Relaxed structures from a DFT study of HfF adsorbed on Hf/N-terminated HfN(100)

They can include metastable forms and reference structures, such as a clean host or a free molecule. Learned potentials proposed many of the starting structures, and made any amorphous part.

A slab (FHf41N40, net moment 0.9 μB), relaxed in rev-vdW-DF2 with the first 40 atoms held:
82
Lattice="10.1277 0 0 0 10.1277 0 0 0 25" pbc="T T F"
N 0.01 0 6
Hf 5.074 0 6
N 3.048 1.013 6
Hf 8.112 1.013 6
Hf 1.023 2.026 6
N 6.087 2.026 6
Hf 4.061 3.038 6
N 9.125 3.038 6
N 2.035 4.051 6
Hf 7.099 4.051 6
Hf 0.01 5.064 6
N 5.074 5.064 6
Hf 3.048 6.077 6
N 8.112 6.077 6
N 1.023 7.089 6
Hf 6.087 7.089 6
N 4.061 8.102 6
Hf 9.125 8.102 6
Hf 2.035 9.115 6
N 7.099 9.115 6
Hf 0.01 0 8.265
N 5.074 0 8.265
Hf 3.048 1.013 8.265
N 8.112 1.013 8.265
N 1.023 2.026 8.265
Hf 6.087 2.026 8.265
N 4.061 3.038 8.265
Hf 9.125 3.038 8.265
Hf 2.035 4.051 8.265
N 7.099 4.051 8.265
N 0.01 5.064 8.265
Hf 5.074 5.064 8.265
N 3.048 6.077 8.265
Hf 8.112 6.077 8.265
Hf 1.023 7.089 8.265
N 6.087 7.089 8.265
Hf 4.061 8.102 8.265
N 9.125 8.102 8.265
N 2.035 9.115 8.265
Hf 7.099 9.115 8.265
Hf 8.108 1.014 10.524
Hf 1.027 2.038 10.52
Hf 4.058 3.06 10.521
Hf 7.089 4.058 10.522
Hf 0.031 5.07 10.522
Hf 6.068 7.087 10.52
Hf 9.136 8.098 10.519
Hf 2.043 9.094 10.519
Hf 5.068 10.113 10.525
N 0.014 0.003 10.556
N 3.048 1.013 10.557
N 6.08 2.025 10.557
N 9.124 3.044 10.552
N 2.036 4.045 10.558
N 5.075 5.068 10.569
Hf 3.049 6.079 10.628
N 8.115 6.078 10.562
N 1.023 7.088 10.57
N 4.059 8.099 10.569
N 7.102 9.111 10.559
Hf 0.003 0.017 12.701
Hf 3.051 1.011 12.7
Hf 6.093 2.015 12.705
Hf 9.113 3.035 12.697
Hf 8.117 6.08 12.705
Hf 7.108 9.121 12.708
N 5.081 0.015 12.848
N 8.112 1.016 12.849
N 1.016 2.013 12.832
N 4.071 3.014 12.799
Hf 2.009 4.003 12.795
Hf 5.124 5.05 12.803
N 10.114 5.056 12.802
N 3.046 6.071 12.806
Hf 0.986 7.125 12.802
N 6.13 7.104 12.792
Hf 4.085 8.146 12.809
N 2.021 9.157 12.79
N 7.11 4.05 12.856
N 9.119 8.111 12.854
Hf 3.042 6.054 14.87
F 2.124 4.225 15.024

A slab (FHf41N40, net moment 1.6 μB), relaxed in rev-vdW-DF2 with the first 40 atoms held:
82
Lattice="10.1277 0 0 0 10.1277 0 0 0 25" pbc="T T F"
N 0.01 0 6
Hf 5.074 0 6
N 3.048 1.013 6
Hf 8.112 1.013 6
Hf 1.023 2.026 6
N 6.087 2.026 6
Hf 4.061 3.038 6
N 9.125 3.038 6
N 2.035 4.051 6
Hf 7.099 4.051 6
Hf 0.01 5.064 6
N 5.074 5.064 6
Hf 3.048 6.077 6
N 8.112 6.077 6
N 1.023 7.089 6
Hf 6.087 7.089 6
N 4.061 8.102 6
Hf 9.125 8.102 6
Hf 2.035 9.115 6
N 7.099 9.115 6
Hf 0.01 0 8.265
N 5.074 0 8.265
Hf 3.048 1.013 8.265
N 8.112 1.013 8.265
N 1.023 2.026 8.265
Hf 6.087 2.026 8.265
N 4.061 3.038 8.265
Hf 9.125 3.038 8.265
Hf 2.035 4.051 8.265
N 7.099 4.051 8.265
N 0.01 5.064 8.265
Hf 5.074 5.064 8.265
N 3.048 6.077 8.265
Hf 8.112 6.077 8.265
Hf 1.023 7.089 8.265
N 6.087 7.089 8.265
Hf 4.061 8.102 8.265
N 9.125 8.102 8.265
N 2.035 9.115 8.265
Hf 7.099 9.115 8.265
Hf 5.074 0 10.528
Hf 8.114 1.024 10.523
Hf 1.018 2.045 10.521
Hf 4.05 3.041 10.523
Hf 7.119 4.055 10.521
Hf 3.029 6.072 10.521
Hf 6.098 7.087 10.523
Hf 9.129 8.083 10.52
Hf 2.033 9.103 10.523
N 0.01 0 10.562
N 3.042 1.011 10.555
N 6.085 2.032 10.555
N 9.129 3.041 10.575
N 2.033 4.055 10.575
Hf 0.01 5.064 10.607
N 5.074 5.064 10.562
N 8.114 6.073 10.575
N 1.019 7.087 10.575
N 4.062 8.095 10.555
N 7.106 9.116 10.555
Hf 0.01 0 12.706
Hf 3.057 1.003 12.705
Hf 6.077 2.017 12.705
Hf 5.074 5.064 12.706
Hf 4.071 8.111 12.705
Hf 7.091 9.124 12.705
N 1.036 1.986 12.793
Hf 9.105 3.01 12.805
Hf 2.064 4.031 12.805
N 7.059 4.038 12.793
N 0.01 5.064 12.778
N 3.088 6.09 12.793
Hf 8.084 6.096 12.805
Hf 1.043 7.117 12.805
N 9.112 8.142 12.793
N 5.074 0 12.854
N 8.111 1.007 12.856
N 4.067 3.037 12.856
N 6.081 7.091 12.856
N 2.037 9.121 12.856
Hf 0.01 5.063 14.969
F 0.01 5.064 16.908
